Relaxed surfaces of Ag2Ba3O5 (Cmcm)

Miller indices refer to the conventional cell with roughly a = 21.6 Å, b = 5.8 Å, c = 11.4 Å. A slab's termination, or an adsorbate's site, needn't be the most stable one. Unless it was free, the lattice is the bulk crystal's, which may come from another functional.

A (110) slab (16 Ag, 24 Ba and 40 O atoms), relaxed in r2SCAN with the first 38 atoms held:
80
Lattice="11.1481 0 0 0 11.414 0 0 0 27.0266" pbc="T T F"
Ag 1.998 0 10.011
Ba 11.012 2.854 9.984
Ag 1.998 5.707 10.011
Ba 3.953 8.561 10.126
O 8.742 1.258 10.449
O 8.742 4.449 10.449
O 3.966 0 10.538
O 3.966 5.707 10.538
O 6.486 8.561 10.659
Ba 3.748 2.854 10.889
Ba 6.542 0 11.229
Ba 6.542 5.707 11.229
Ag 8.518 8.561 11.217
O 1.596 1.258 11.522
O 1.596 4.449 11.522
O 10.597 8.561 11.529
O 6.208 2.854 11.695
Ag 8.247 2.854 12.229
Ba 10.4 0 12.264
Ba 10.4 5.707 12.264
Ag 1.405 8.561 12.299
O 3.445 8.561 12.833
O 10.203 2.854 12.999
O 8.056 6.965 13.006
O 8.056 10.156 13.006
Ba 3.11 0 13.299
Ag 1.134 2.854 13.311
Ba 3.11 5.707 13.299
Ba 5.904 8.561 13.639
O 3.166 2.854 13.869
O 5.687 0 13.99
O 5.687 5.707 13.99
O 0.91 6.965 14.079
O 0.91 10.156 14.079
Ba 5.699 2.854 14.402
Ag 7.655 0 14.517
Ag 7.655 5.707 14.517
Ba 9.789 8.561 14.544
Ba 0.523 5.457 6.931
Ag 11.047 0.926 7.058
O 0.675 2.9 7.318
O 9.879 10.518 7.302
O 9.711 6.991 7.507
Ag 2.678 2.717 7.72
Ba 4.745 6.099 7.727
O 5.188 8.521 7.685
Ba 4.62 11.163 7.763
Ba 7.601 8.667 8.02
O 4.631 2.605 8.302
O 2.319 6.776 8.32
O 7.192 0.028 8.488
O 7.174 5.727 8.521
O 2.444 10.128 8.566
Ba 0.212 8.807 8.819
Ag 9.194 0.066 8.917
Ba 7.11 2.815 8.91
Ag 9.146 5.749 8.977
O 0.018 5.455 9.408
O 11.102 11.365 9.755
O 9.699 5.66 14.772
O 9.632 11.164 15.12
Ag 0.506 0.042 15.55
Ag 0.459 5.772 15.61
Ba 2.543 8.524 15.618
Ba 9.44 3.099 15.707
O 2.477 0.022 16.009
O 7.208 4.42 15.963
O 2.461 5.736 16.037
O 7.333 1.07 16.208
O 5.023 8.308 16.224
Ba 2.052 2.96 16.509
Ba 4.907 0.395 16.803
O 4.465 2.816 16.844
Ba 5.033 5.457 16.763
Ag 6.975 8.42 16.804
O 11.09 1.286 17.019
O 10.92 4.809 17.225
O 8.98 8.604 17.208
Ag 9.754 6.632 17.468
Ba 9.131 11.163 17.596

A (110) slab with OH added as an adsorbate (16 Ag, 24 Ba, 1 H and 41 O atoms, net moment 1 μB), relaxed in r2SCAN with the first 24 atoms held:
82
Lattice="11.1481 0 0 0 11.414 0 0 0 27.0266" pbc="T T F"
Ba 0.523 5.457 6.931
Ag 11.047 0.926 7.058
O 0.675 2.9 7.318
O 9.879 10.518 7.302
O 9.711 6.991 7.507
Ag 2.678 2.717 7.72
Ba 4.745 6.099 7.727
O 5.188 8.521 7.685
Ba 4.62 11.163 7.763
Ba 7.601 8.667 8.02
O 4.631 2.605 8.302
O 2.319 6.776 8.32
O 7.192 0.028 8.488
O 7.174 5.727 8.521
O 2.444 10.128 8.566
Ba 0.212 8.807 8.819
Ag 9.194 0.066 8.917
Ba 7.11 2.815 8.91
Ag 9.146 5.749 8.977
O 0.018 5.455 9.408
O 11.102 11.365 9.755
Ag 1.998 0 10.011
Ba 11.012 2.854 9.984
Ag 1.998 5.707 10.011
Ba 3.99 8.571 10.123
O 8.726 1.281 10.452
O 8.734 4.458 10.454
O 3.986 5.752 10.45
O 3.985 11.401 10.502
O 6.555 8.637 10.729
Ba 3.746 2.869 10.869
Ba 6.554 5.764 11.24
Ag 8.596 8.595 11.202
Ba 6.579 11.403 11.237
O 1.621 1.308 11.486
O 10.676 8.413 11.463
O 6.234 2.894 11.551
O 1.622 4.5 11.556
Ag 8.247 2.884 12.237
Ba 10.445 5.731 12.222
Ba 10.421 0.048 12.313
Ag 1.465 8.56 12.284
O 3.479 8.596 12.944
O 8.059 7.011 13.028
O 8.085 10.233 13.039
O 10.161 2.723 13.102
Ba 3.154 0.059 13.282
Ag 1.097 2.877 13.32
Ba 3.168 5.647 13.393
Ba 5.956 8.6 13.644
O 3.135 2.885 13.79
O 5.723 5.718 14.031
O 1.002 6.971 14.1
O 1.02 10.165 14.062
O 5.785 0.083 14.151
Ba 5.673 2.83 14.392
Ba 9.864 8.5 14.435
Ag 7.686 5.689 14.485
Ag 7.755 11.348 14.672
O 9.726 5.754 14.827
O 9.738 11.055 15.17
Ag 0.595 0.006 15.567
Ag 0.517 5.755 15.614
Ba 2.629 8.544 15.617
Ba 9.5 2.941 15.721
O 7.313 4.266 15.81
O 2.559 0.055 15.978
O 2.488 5.686 16.056
O 5.06 8.841 16.232
O 7.51 0.908 16.422
Ba 2.161 2.924 16.523
Ba 5.024 0.201 16.797
O 4.586 2.822 16.808
Ag 7 8.555 16.752
O 0.034 1.198 17.071
O 10.937 4.669 17.134
Ba 5.419 5.22 17.096
O 9.018 8.409 17.068
Ag 9.459 6.311 17.253
Ba 9.299 11.001 17.673
O 7.609 6.014 18.448
H 7.719 6.677 19.138

A (110) slab with O added as an adsorbate (16 Ag, 24 Ba and 41 O atoms), relaxed in r2SCAN with the first 24 atoms held:
81
Lattice="11.1481 0 0 0 11.414 0 0 0 27.0266" pbc="T T F"
Ba 0.523 5.457 6.931
Ag 11.047 0.926 7.058
O 0.675 2.9 7.318
O 9.879 10.518 7.302
O 9.711 6.991 7.507
Ag 2.678 2.717 7.72
Ba 4.745 6.099 7.727
O 5.188 8.521 7.685
Ba 4.62 11.163 7.763
Ba 7.601 8.667 8.02
O 4.631 2.605 8.302
O 2.319 6.776 8.32
O 7.192 0.028 8.488
O 7.174 5.727 8.521
O 2.444 10.128 8.566
Ba 0.212 8.807 8.819
Ag 9.194 0.066 8.917
Ba 7.11 2.815 8.91
Ag 9.146 5.749 8.977
O 0.018 5.455 9.408
O 11.102 11.365 9.755
Ag 1.998 0 10.011
Ba 11.012 2.854 9.984
Ag 1.998 5.707 10.011
Ba 4.003 8.578 10.128
O 8.726 4.449 10.448
O 8.722 1.279 10.457
O 3.986 5.756 10.457
O 3.989 11.407 10.498
O 6.561 8.631 10.728
Ba 3.75 2.859 10.88
Ag 8.589 8.596 11.221
Ba 6.582 11.385 11.249
Ba 6.56 5.779 11.254
O 1.621 1.303 11.494
O 1.612 4.483 11.542
O 10.67 8.441 11.512
O 6.245 2.888 11.583
Ba 10.42 5.71 12.218
Ba 10.409 0.06 12.324
Ag 8.263 2.869 12.261
Ag 1.479 8.573 12.294
O 3.494 8.608 12.913
O 8.027 7.017 13.057
O 8.045 10.258 13.085
O 10.143 2.705 13.201
Ba 3.175 0.042 13.301
Ag 1.098 2.878 13.306
Ba 3.157 5.707 13.314
O 3.162 2.915 13.766
Ba 5.923 8.597 13.772
O 0.996 6.942 13.992
O 5.7 5.733 14.093
O 1.027 10.187 14.052
O 5.782 0.086 14.301
Ba 5.708 2.873 14.382
Ba 9.913 8.503 14.376
Ag 7.681 5.735 14.56
Ag 7.777 11.363 14.741
O 9.733 5.662 14.768
O 9.753 11.02 15.147
Ag 0.599 0.072 15.53
Ag 0.486 5.834 15.588
Ba 9.456 3.067 15.839
Ba 2.393 8.562 15.795
O 2.572 0.137 15.958
O 7.248 4.41 15.979
O 2.488 5.723 16.015
O 5.009 8.379 16.307
Ba 2.175 2.924 16.41
O 7.587 0.889 16.511
O 4.559 2.825 16.753
Ba 5.048 5.454 16.783
Ba 5.068 0.356 16.873
O 10.98 8.52 16.883
O 0.049 1.335 16.991
Ag 6.812 8.366 17.176
O 10.897 5.279 17.371
Ag 9.862 7.003 17.657
Ba 9.525 10.815 17.705
O 8.538 8.392 18.194

A (110) slab with O added as an adsorbate (16 Ag, 24 Ba and 41 O atoms), relaxed in r2SCAN with the first 24 atoms held:
81
Lattice="11.1481 0 0 0 11.414 0 0 0 27.0266" pbc="T T F"
Ba 0.523 5.457 6.931
Ag 11.047 0.926 7.058
O 0.675 2.9 7.318
O 9.879 10.518 7.302
O 9.711 6.991 7.507
Ag 2.678 2.717 7.72
Ba 4.745 6.099 7.727
O 5.188 8.521 7.685
Ba 4.62 11.163 7.763
Ba 7.601 8.667 8.02
O 4.631 2.605 8.302
O 2.319 6.776 8.32
O 7.192 0.028 8.488
O 7.174 5.727 8.521
O 2.444 10.128 8.566
Ba 0.212 8.807 8.819
Ag 9.194 0.066 8.917
Ba 7.11 2.815 8.91
Ag 9.146 5.749 8.977
O 0.018 5.455 9.408
O 11.102 11.365 9.755
Ag 1.998 0 10.011
Ba 11.012 2.854 9.984
Ag 1.998 5.707 10.011
Ba 3.986 8.581 10.132
O 8.724 1.273 10.458
O 8.733 4.455 10.452
O 3.984 5.768 10.468
O 3.987 11.4 10.512
O 6.548 8.639 10.749
Ba 3.736 2.862 10.861
Ba 6.564 5.778 11.242
Ag 8.588 8.612 11.228
Ba 6.577 11.391 11.243
O 1.611 1.298 11.489
O 1.605 4.494 11.544
O 10.669 8.446 11.476
O 6.275 2.894 11.554
Ag 8.308 2.877 12.232
Ba 10.435 5.761 12.208
Ba 10.412 0.041 12.339
Ag 1.45 8.602 12.308
O 3.462 8.623 12.979
O 8.054 7.029 13.051
O 8.049 10.249 13.103
O 10.191 2.676 13.173
Ba 3.133 0.103 13.33
Ag 1.141 2.884 13.344
Ba 3.14 5.661 13.33
O 3.23 2.902 13.598
Ba 5.941 8.588 13.689
O 5.702 5.718 14.018
O 0.981 6.989 14.073
O 0.987 10.186 14.13
O 5.73 0.075 14.25
Ba 5.726 2.876 14.246
Ag 7.674 5.718 14.525
Ba 9.834 8.493 14.513
O 9.734 5.629 14.729
Ag 7.71 11.364 14.736
O 9.694 11.059 15.219
Ag 0.551 0.043 15.619
Ag 0.501 5.743 15.57
Ba 2.6 8.537 15.614
Ba 9.422 3.048 15.758
O 7.213 4.386 15.924
O 2.483 5.714 16.05
O 2.518 0.087 16.06
O 5.08 8.27 16.285
O 7.441 0.938 16.478
O 4.494 2.876 16.454
Ba 5.056 5.468 16.811
Ag 7.043 8.363 16.833
Ba 4.952 0.388 16.906
Ba 1.948 2.99 16.852
O 11.11 1.268 17.103
O 10.975 4.739 17.185
O 9.05 8.516 17.219
Ag 9.812 6.556 17.467
Ba 9.245 11.041 17.734
O 4.323 2.857 17.919

A (110) slab with O added as an adsorbate (16 Ag, 24 Ba and 41 O atoms), relaxed in r2SCAN with the first 24 atoms held:
81
Lattice="11.1481 0 0 0 11.414 0 0 0 27.0266" pbc="T T F"
Ba 0.523 5.457 6.931
Ag 11.047 0.926 7.058
O 0.675 2.9 7.318
O 9.879 10.518 7.302
O 9.711 6.991 7.507
Ag 2.678 2.717 7.72
Ba 4.745 6.099 7.727
O 5.188 8.521 7.685
Ba 4.62 11.163 7.763
Ba 7.601 8.667 8.02
O 4.631 2.605 8.302
O 2.319 6.776 8.32
O 7.192 0.028 8.488
O 7.174 5.727 8.521
O 2.444 10.128 8.566
Ba 0.212 8.807 8.819
Ag 9.194 0.066 8.917
Ba 7.11 2.815 8.91
Ag 9.146 5.749 8.977
O 0.018 5.455 9.408
O 11.102 11.365 9.755
Ag 1.998 0 10.011
Ba 11.012 2.854 9.984
Ag 1.998 5.707 10.011
Ba 4.005 8.578 10.123
O 8.727 4.448 10.447
O 8.723 1.28 10.455
O 3.987 5.755 10.454
O 3.991 11.409 10.495
O 6.563 8.632 10.725
Ba 3.752 2.859 10.879
Ag 8.594 8.597 11.214
Ba 6.585 11.389 11.247
Ba 6.563 5.776 11.252
O 1.622 1.305 11.491
O 1.614 4.481 11.541
O 10.673 8.44 11.503
O 6.249 2.889 11.581
Ba 10.424 5.708 12.218
Ba 10.413 0.058 12.323
Ag 8.268 2.874 12.261
Ag 1.484 8.577 12.279
O 3.501 8.612 12.893
O 8.037 7.014 13.049
O 8.055 10.259 13.08
O 10.148 2.713 13.198
Ba 3.182 0.045 13.294
Ag 1.105 2.879 13.306
Ba 3.168 5.706 13.306
Ba 5.931 8.6 13.742
O 3.17 2.913 13.762
O 1.008 6.938 13.978
O 1.035 10.193 14.043
O 5.712 5.729 14.081
O 5.792 0.088 14.289
Ba 5.719 2.873 14.386
Ba 9.922 8.503 14.374
Ag 7.69 5.737 14.555
Ag 7.786 11.366 14.734
O 9.742 5.67 14.773
O 9.761 11.021 15.147
Ag 0.609 0.077 15.522
Ag 0.508 5.833 15.578
Ba 9.47 3.083 15.837
Ba 2.41 8.563 15.782
O 2.581 0.14 15.951
O 7.258 4.42 15.981
O 2.509 5.718 15.999
O 5.011 8.374 16.279
Ba 2.186 2.928 16.406
O 7.592 0.901 16.499
O 4.569 2.824 16.748
Ba 5.054 5.462 16.775
Ba 5.074 0.353 16.863
O 11.039 8.484 16.864
O 0.06 1.338 16.985
Ag 6.832 8.362 17.107
O 10.93 5.273 17.364
Ag 9.889 6.992 17.622
Ba 9.53 10.839 17.694
O 8.574 8.409 18.092

A (110) slab with O2H added as an adsorbate (16 Ag, 24 Ba, 1 H and 42 O atoms, net moment 1 μB), relaxed in r2SCAN with the first 24 atoms held:
83
Lattice="11.1481 0 0 0 11.414 0 0 0 27.0266" pbc="T T F"
Ba 0.523 5.457 6.931
Ag 11.047 0.926 7.058
O 0.675 2.9 7.318
O 9.879 10.518 7.302
O 9.711 6.991 7.507
Ag 2.678 2.717 7.72
Ba 4.745 6.099 7.727
O 5.188 8.521 7.685
Ba 4.62 11.163 7.763
Ba 7.601 8.667 8.02
O 4.631 2.605 8.302
O 2.319 6.776 8.32
O 7.192 0.028 8.488
O 7.174 5.727 8.521
O 2.444 10.128 8.566
Ba 0.212 8.807 8.819
Ag 9.194 0.066 8.917
Ba 7.11 2.815 8.91
Ag 9.146 5.749 8.977
O 0.018 5.455 9.408
O 11.102 11.365 9.755
Ag 1.998 0 10.011
Ba 11.012 2.854 9.984
Ag 1.998 5.707 10.011
Ba 3.989 8.573 10.121
O 8.724 1.282 10.451
O 8.732 4.458 10.454
O 3.988 5.755 10.452
O 3.987 11.404 10.5
O 6.554 8.635 10.734
Ba 3.75 2.871 10.876
Ba 6.561 5.766 11.246
Ag 8.595 8.596 11.208
Ba 6.579 11.408 11.242
O 1.622 1.309 11.483
O 10.673 8.415 11.463
O 6.239 2.907 11.563
O 1.624 4.5 11.557
Ag 8.253 2.883 12.239
Ba 10.446 5.74 12.219
Ba 10.421 0.037 12.315
Ag 1.46 8.567 12.282
O 3.474 8.599 12.936
O 8.061 7.012 13.04
O 8.089 10.225 13.044
O 10.168 2.709 13.099
Ba 3.148 0.07 13.285
Ag 1.107 2.882 13.317
Ba 3.178 5.659 13.381
Ba 5.95 8.607 13.627
O 3.152 2.89 13.781
O 5.782 0.102 14.129
O 5.725 5.737 14.08
O 1.008 6.983 14.092
O 1.006 10.167 14.07
Ba 5.698 2.845 14.42
Ag 7.695 5.706 14.515
Ba 9.849 8.488 14.481
Ag 7.747 11.357 14.66
O 9.749 5.723 14.797
O 9.717 11.04 15.183
Ag 0.573 0.014 15.57
Ag 0.544 5.75 15.594
Ba 2.619 8.565 15.61
Ba 9.494 2.955 15.708
O 7.319 4.327 15.887
O 2.541 0.085 15.974
O 2.519 5.703 16.04
O 5.048 8.888 16.197
O 7.48 0.955 16.382
Ba 2.138 2.925 16.53
Ag 6.975 8.602 16.726
Ba 5.005 0.225 16.795
O 4.574 2.873 16.805
O 0.005 1.213 17.065
O 11.001 4.638 17.109
Ba 5.329 5.252 17.062
O 8.957 8.409 17.185
Ag 9.527 6.248 17.27
Ba 9.257 11.036 17.686
O 7.695 5.934 18.471
H 7.941 7.732 18.874
O 7.656 6.974 19.432

A (110) slab with O2H added as an adsorbate (16 Ag, 24 Ba, 1 H and 42 O atoms, net moment 1 μB), relaxed in r2SCAN with the first 24 atoms held:
83
Lattice="11.1481 0 0 0 11.414 0 0 0 27.0266" pbc="T T F"
Ba 0.523 5.457 6.931
Ag 11.047 0.926 7.058
O 0.675 2.9 7.318
O 9.879 10.518 7.302
O 9.711 6.991 7.507
Ag 2.678 2.717 7.72
Ba 4.745 6.099 7.727
O 5.188 8.521 7.685
Ba 4.62 11.163 7.763
Ba 7.601 8.667 8.02
O 4.631 2.605 8.302
O 2.319 6.776 8.32
O 7.192 0.028 8.488
O 7.174 5.727 8.521
O 2.444 10.128 8.566
Ba 0.212 8.807 8.819
Ag 9.194 0.066 8.917
Ba 7.11 2.815 8.91
Ag 9.146 5.749 8.977
O 0.018 5.455 9.408
O 11.102 11.365 9.755
Ag 1.998 0 10.011
Ba 11.012 2.854 9.984
Ag 1.998 5.707 10.011
Ba 3.992 8.57 10.119
O 8.735 4.451 10.449
O 8.724 1.28 10.455
O 3.985 5.754 10.454
O 3.988 11.404 10.496
O 6.543 8.632 10.75
Ba 3.759 2.872 10.882
Ag 8.591 8.587 11.211
Ba 6.577 11.402 11.239
Ba 6.565 5.741 11.254
O 1.621 1.308 11.484
O 1.616 4.488 11.545
O 10.672 8.42 11.459
O 6.253 2.9 11.578
Ag 8.27 2.874 12.25
Ba 10.417 0.028 12.306
Ba 10.431 5.723 12.275
Ag 1.459 8.57 12.275
O 3.483 8.6 12.929
O 8.065 6.96 13.005
O 8.074 10.21 13.046
O 10.175 2.756 13.142
Ba 3.172 0.06 13.254
Ag 1.134 2.871 13.292
Ba 3.16 5.693 13.341
Ba 5.958 8.58 13.636
O 3.204 2.873 13.751
O 1.004 10.179 14.037
O 5.779 0.123 14.119
O 5.659 5.69 14.149
O 0.979 7.008 14.094
Ba 5.746 2.897 14.441
Ba 9.85 8.489 14.499
Ag 7.707 5.744 14.58
Ag 7.754 11.399 14.627
O 9.781 5.723 14.932
O 9.729 11.088 15.14
Ag 0.578 0.037 15.525
Ag 0.617 5.762 15.635
Ba 2.592 8.598 15.597
Ba 9.502 3.031 15.731
O 2.553 0.09 15.944
O 2.675 5.794 16.045
O 5.002 8.889 16.24
O 7.494 1.078 16.304
O 7.477 4.7 16.324
Ba 2.21 2.848 16.401
O 4.616 2.896 16.739
Ba 5.027 0.239 16.75
Ag 6.942 8.716 16.773
Ba 5.06 5.425 16.89
O 0.016 1.258 17.003
Ag 8.585 6.45 17.15
O 8.957 8.624 17.095
O 0.133 4.439 17.198
Ba 9.263 11.119 17.656
H 0.07 4.994 17.984
O 9.376 6.269 19.41
O 10.617 6.275 19.54

A (110) slab with O2H added as an adsorbate (16 Ag, 24 Ba, 1 H and 42 O atoms, net moment 1 μB), relaxed in r2SCAN with the first 24 atoms held:
83
Lattice="11.1481 0 0 0 11.414 0 0 0 27.0266" pbc="T T F"
Ba 0.523 5.457 6.931
Ag 11.047 0.926 7.058
O 0.675 2.9 7.318
O 9.879 10.518 7.302
O 9.711 6.991 7.507
Ag 2.678 2.717 7.72
Ba 4.745 6.099 7.727
O 5.188 8.521 7.685
Ba 4.62 11.163 7.763
Ba 7.601 8.667 8.02
O 4.631 2.605 8.302
O 2.319 6.776 8.32
O 7.192 0.028 8.488
O 7.174 5.727 8.521
O 2.444 10.128 8.566
Ba 0.212 8.807 8.819
Ag 9.194 0.066 8.917
Ba 7.11 2.815 8.91
Ag 9.146 5.749 8.977
O 0.018 5.455 9.408
O 11.102 11.365 9.755
Ag 1.998 0 10.011
Ba 11.012 2.854 9.984
Ag 1.998 5.707 10.011
Ba 3.985 8.568 10.124
O 8.719 1.274 10.452
O 8.728 4.464 10.453
O 3.987 5.757 10.457
O 3.985 11.398 10.505
O 6.543 8.625 10.742
Ba 3.755 2.877 10.882
Ag 8.583 8.59 11.218
Ba 6.571 11.396 11.243
Ba 6.561 5.769 11.265
O 1.624 1.303 11.485
O 10.663 8.43 11.474
O 6.235 2.911 11.559
O 1.626 4.512 11.564
Ag 8.249 2.876 12.207
Ba 10.437 5.74 12.23
Ba 10.417 0.019 12.294
Ag 1.447 8.562 12.294
O 10.198 2.716 12.99
O 3.458 8.586 12.954
O 8.056 7.02 13.08
O 8.086 10.208 13.056
Ba 3.144 0.059 13.282
Ag 1.133 2.875 13.282
Ba 3.152 5.677 13.405
Ba 5.938 8.598 13.653
O 3.168 2.893 13.774
O 5.762 0.102 14.098
O 5.719 5.742 14.133
O 0.951 7.012 14.145
O 0.969 10.157 14.076
Ba 5.715 2.863 14.441
Ba 9.838 8.489 14.508
Ag 7.704 5.719 14.568
Ag 7.723 11.372 14.643
O 9.751 5.67 14.796
O 9.683 11.084 15.229
Ba 9.521 2.951 15.53
Ag 0.554 0.012 15.565
Ag 0.503 5.753 15.637
Ba 2.592 8.569 15.63
O 7.352 4.339 15.939
O 2.523 0.063 15.969
O 2.49 5.745 16.06
O 5.03 8.908 16.199
O 7.432 1.058 16.306
Ba 2.135 2.918 16.494
Ba 4.972 0.257 16.782
O 4.574 2.852 16.808
Ag 6.944 8.718 16.81
O 0.013 1.267 17.029
Ba 5.259 5.29 17.044
O 11.133 4.467 17.088
O 9.014 8.738 17.23
Ba 9.211 11.354 17.729
Ag 9.406 5.265 17.881
H 9.053 8.012 17.865
O 7.481 5.665 18.634
O 7.034 6.924 18.743

A (110) slab with OH added as an adsorbate (16 Ag, 24 Ba, 1 H and 41 O atoms, net moment 1 μB), relaxed in r2SCAN with the first 24 atoms held:
82
Lattice="11.1481 0 0 0 11.414 0 0 0 27.0266" pbc="T T F"
Ba 0.523 5.457 6.931
Ag 11.047 0.926 7.058
O 0.675 2.9 7.318
O 9.879 10.518 7.302
O 9.711 6.991 7.507
Ag 2.678 2.717 7.72
Ba 4.745 6.099 7.727
O 5.188 8.521 7.685
Ba 4.62 11.163 7.763
Ba 7.601 8.667 8.02
O 4.631 2.605 8.302
O 2.319 6.776 8.32
O 7.192 0.028 8.488
O 7.174 5.727 8.521
O 2.444 10.128 8.566
Ba 0.212 8.807 8.819
Ag 9.194 0.066 8.917
Ba 7.11 2.815 8.91
Ag 9.146 5.749 8.977
O 0.018 5.455 9.408
O 11.102 11.365 9.755
Ag 1.998 0 10.011
Ba 11.012 2.854 9.984
Ag 1.998 5.707 10.011
Ba 3.997 8.577 10.128
O 8.722 1.279 10.454
O 8.728 4.454 10.451
O 3.988 5.759 10.46
O 3.987 11.406 10.503
O 6.551 8.634 10.747
Ba 3.754 2.865 10.876
Ag 8.593 8.601 11.209
Ba 6.578 11.407 11.25
Ba 6.567 5.766 11.26
O 1.62 1.307 11.486
O 1.616 4.485 11.544
O 10.673 8.429 11.468
O 6.242 2.911 11.579
Ba 10.441 5.743 12.198
Ba 10.414 0.037 12.318
Ag 8.26 2.877 12.257
Ag 1.469 8.586 12.273
O 3.486 8.62 12.956
O 10.157 2.666 13.142
O 8.055 7.017 13.063
O 8.077 10.236 13.064
Ba 3.15 0.087 13.289
Ag 1.096 2.881 13.315
Ba 3.172 5.659 13.331
Ba 5.969 8.612 13.683
O 3.152 2.897 13.764
O 1.008 6.981 14.033
O 5.712 5.771 14.122
O 0.997 10.166 14.069
O 5.779 0.108 14.171
Ba 5.697 2.853 14.439
Ba 9.857 8.468 14.462
Ag 7.698 5.72 14.555
O 9.765 5.627 14.723
Ag 7.748 11.362 14.691
O 9.713 11.006 15.2
Ag 0.549 5.746 15.547
Ag 0.559 0.008 15.571
Ba 2.593 8.561 15.561
Ba 9.487 3.053 15.771
O 2.527 0.072 15.976
O 7.284 4.379 15.958
O 2.538 5.718 15.998
O 5.082 8.853 16.246
O 7.485 0.93 16.432
Ba 2.105 2.906 16.51
Ba 4.99 0.254 16.833
O 4.52 2.784 16.788
Ba 5.106 5.319 16.919
Ag 6.959 8.422 17.006
O 11.143 1.216 17.064
O 11.04 4.75 17.158
O 9.004 8.459 17.155
Ag 9.845 6.533 17.423
Ba 9.273 11.038 17.709
H 5.012 7.969 18.34
O 5.799 7.439 18.532

A (110) slab with O added as an adsorbate (16 Ag, 24 Ba and 41 O atoms, net moment 2 μB), relaxed in r2SCAN with the first 24 atoms held:
81
Lattice="11.1481 0 0 0 11.414 0 0 0 27.0266" pbc="T T F"
Ba 0.523 5.457 6.931
Ag 11.047 0.926 7.058
O 0.675 2.9 7.318
O 9.879 10.518 7.302
O 9.711 6.991 7.507
Ag 2.678 2.717 7.72
Ba 4.745 6.099 7.727
O 5.188 8.521 7.685
Ba 4.62 11.163 7.763
Ba 7.601 8.667 8.02
O 4.631 2.605 8.302
O 2.319 6.776 8.32
O 7.192 0.028 8.488
O 7.174 5.727 8.521
O 2.444 10.128 8.566
Ba 0.212 8.807 8.819
Ag 9.194 0.066 8.917
Ba 7.11 2.815 8.91
Ag 9.146 5.749 8.977
O 0.018 5.455 9.408
O 11.102 11.365 9.755
Ag 1.998 0 10.011
Ba 11.012 2.854 9.984
Ag 1.998 5.707 10.011
Ba 3.989 8.579 10.123
O 8.725 4.448 10.442
O 8.717 1.279 10.45
O 3.985 5.759 10.461
O 3.988 11.408 10.498
O 6.546 8.62 10.736
Ba 3.758 2.854 10.879
Ba 6.566 5.756 11.249
Ag 8.593 8.588 11.203
Ba 6.578 11.39 11.241
O 10.676 8.433 11.429
O 1.627 1.311 11.488
O 1.622 4.478 11.541
O 6.235 2.9 11.616
Ba 10.434 5.746 12.206
Ba 10.416 0.05 12.318
Ag 8.26 2.877 12.261
Ag 1.45 8.597 12.267
O 8.067 7.003 13.029
O 3.46 8.634 12.956
O 8.098 10.202 13.049
O 10.182 2.701 13.094
Ba 3.137 0.096 13.309
Ba 3.154 5.665 13.304
Ag 1.114 2.891 13.358
Ba 5.961 8.599 13.637
O 3.161 2.903 13.851
O 0.996 6.988 14.03
O 5.75 0.041 14.104
O 5.702 5.76 14.07
O 0.96 10.179 14.107
Ba 5.725 2.848 14.454
Ag 7.683 5.745 14.548
Ba 9.839 8.513 14.491
Ag 7.731 0.016 14.594
O 9.751 5.645 14.731
O 9.678 11.116 15.188
Ag 0.546 5.742 15.536
Ag 0.541 0.074 15.57
Ba 2.548 8.575 15.559
Ba 9.436 3.068 15.731
O 2.517 0.099 15.994
O 7.207 4.492 16.018
O 2.536 5.74 15.995
O 7.386 1.228 16.147
O 5.079 8.417 16.212
Ba 2.094 2.901 16.623
Ba 5.061 5.716 16.741
Ba 5.108 0.022 16.834
O 4.517 2.963 16.94
Ag 7.044 8.495 16.892
O 0.041 1.404 16.975
O 11.076 4.712 17.138
O 9.098 8.459 17.103
Ag 9.849 6.506 17.418
Ba 9.096 11.04 17.722
O 6.791 10.196 18.152

A (110) slab with O added as an adsorbate (16 Ag, 24 Ba and 41 O atoms), relaxed in r2SCAN with the first 24 atoms held:
81
Lattice="11.1481 0 0 0 11.414 0 0 0 27.0266" pbc="T T F"
Ba 0.523 5.457 6.931
Ag 11.047 0.926 7.058
O 0.675 2.9 7.318
O 9.879 10.518 7.302
O 9.711 6.991 7.507
Ag 2.678 2.717 7.72
Ba 4.745 6.099 7.727
O 5.188 8.521 7.685
Ba 4.62 11.163 7.763
Ba 7.601 8.667 8.02
O 4.631 2.605 8.302
O 2.319 6.776 8.32
O 7.192 0.028 8.488
O 7.174 5.727 8.521
O 2.444 10.128 8.566
Ba 0.212 8.807 8.819
Ag 9.194 0.066 8.917
Ba 7.11 2.815 8.91
Ag 9.146 5.749 8.977
O 0.018 5.455 9.408
O 11.102 11.365 9.755
Ag 1.998 0 10.011
Ba 11.012 2.854 9.984
Ag 1.998 5.707 10.011
Ba 3.991 8.575 10.121
O 8.731 4.45 10.447
O 8.722 1.276 10.456
O 3.985 5.759 10.463
O 3.987 11.405 10.502
O 6.542 8.624 10.743
Ba 3.758 2.857 10.884
Ag 8.59 8.592 11.194
Ba 6.573 11.4 11.243
Ba 6.563 5.747 11.252
O 1.62 1.306 11.488
O 1.619 4.488 11.545
O 10.671 8.445 11.475
O 6.245 2.893 11.573
Ag 8.257 2.875 12.247
Ba 10.438 5.744 12.203
Ba 10.419 0.046 12.317
Ag 1.472 8.591 12.273
O 8.052 7.016 13.03
O 3.486 8.62 12.964
O 10.167 2.718 13.105
O 8.078 10.205 13.059
Ba 3.141 0.102 13.32
Ag 1.105 2.891 13.314
Ba 3.168 5.656 13.329
Ba 5.969 8.597 13.627
O 3.156 2.9 13.78
O 1.016 6.999 14.048
O 5.717 5.721 14.069
O 0.981 10.16 14.105
O 5.747 0.054 14.152
Ba 9.867 8.516 14.436
Ba 5.735 2.868 14.484
Ag 7.734 0.007 14.619
Ag 7.689 5.767 14.561
O 9.756 5.711 14.735
O 9.685 11.059 15.184
Ag 0.539 0.032 15.59
Ag 0.526 5.784 15.566
Ba 2.603 8.563 15.57
Ba 9.475 3.076 15.737
O 2.519 0.074 16.001
O 7.277 4.515 16.034
O 2.51 5.74 16.022
O 7.456 1.236 16.174
O 5.142 8.231 16.267
Ba 2.095 2.923 16.515
O 4.524 2.912 16.815
Ba 5.058 0.329 16.887
Ba 5.037 5.418 16.874
Ag 7.007 8.433 16.932
O 11.131 1.307 17.018
O 11.003 4.79 17.176
O 8.995 8.449 17.184
Ag 9.716 6.492 17.409
Ba 9.097 11.105 17.699
O 6.74 10.087 17.949
